Relaxed point defects in Ca3Zn3Al10Te20 (P1)

Each is one defect in a periodic cell, named by the atoms that it adds and removes. Nearby atoms may have rearranged, and its site needn't be the most stable one. Unless it was free, the lattice is the bulk crystal's, which may come from another functional.

One Al vacancy (Al19Ca6Te40Zn6, net moment 1 μB), relaxed in r2SCAN:
71
Lattice="-10.2431 10.4172 0.0019 -20.5122 10.4836 10.4598 20.7187 -10.2736 10.4808" pbc="T T T"
Te -1.904 3.279 2.126
Al 0.553 0.133 3.151
Te -4.252 6.736 3.245
Te -8.055 8.487 3.155
Te -12.223 10.018 3.918
Zn -5.66 4.696 4.532
Te 1.348 2.1 4.622
Al -8.868 7.556 5.462
Te 4.826 -0.353 5.724
Te -3.61 3.401 5.956
Zn 2.448 0.599 6.457
Ca -1.032 1.407 6.497
Te -6.948 6.09 6.6
Te 7.394 -2.923 7.324
Te -13.311 7.437 7.253
Te -9.564 9.207 7.345
Al 5.658 1.497 7.446
Al -5.428 8.101 7.431
Al -14.938 11.926 7.485
Al -2.758 4.917 7.959
Te -17.309 12.556 8.285
Te 3.328 2.319 8.364
Te -0.264 4.101 8.362
Te -20.921 14.5 8.399
Ca 11.784 -3.576 9.06
Te -13.084 11.15 9.107
Te 7.443 0.709 9.197
Ca -8.877 6.649 9.256
Te 4.053 -1.879 9.948
Te -4.48 4.895 9.906
Te -16.559 8.493 9.968
Al 3.257 0.629 10.329
Al -17.273 11.032 10.417
Zn 16.944 -7.816 10.869
Te 0.669 0.693 10.928
Zn -3.741 2.518 10.891
Al 0.117 3.303 10.87
Al -20.379 13.757 10.921
Te 9.23 -2.929 10.97
Te -11.462 7.516 11
Te -19.904 11.117 10.978
Te 12.399 -5.614 11.627
Te -8.141 4.8 11.655
Ca -13.975 9.431 11.736
Ca 6.721 -1.087 11.798
Al -2.756 5.697 11.765
Al -23.346 16.064 11.757
Te 4.74 1.463 12.353
Te -15.818 11.847 12.396
Te -1.824 3.387 12.589
Zn 10.941 -3.685 12.829
Zn -9.621 6.669 12.763
Al 0.662 0.167 13.563
Te -4.219 6.821 13.63
Te -7.928 8.584 13.611
Al 3.343 3.419 13.654
Te -12.082 10.165 14.397
Te 1.45 2.182 14.978
Al 8.001 -2.776 15.135
Te -10.55 5.93 15.147
Te 10.012 -4.465 15.187
Al -12.477 7.658 15.19
Al -8.73 7.716 15.986
Te 4.688 -0.084 16.359
Te -3.46 3.377 16.416
Te -6.865 6.193 17.046
Ca -0.858 1.536 17.11
Te -9.511 9.339 17.796
Al -5.45 8.215 17.897
Al -2.715 4.966 18.356
Te -4.371 5.012 20.396
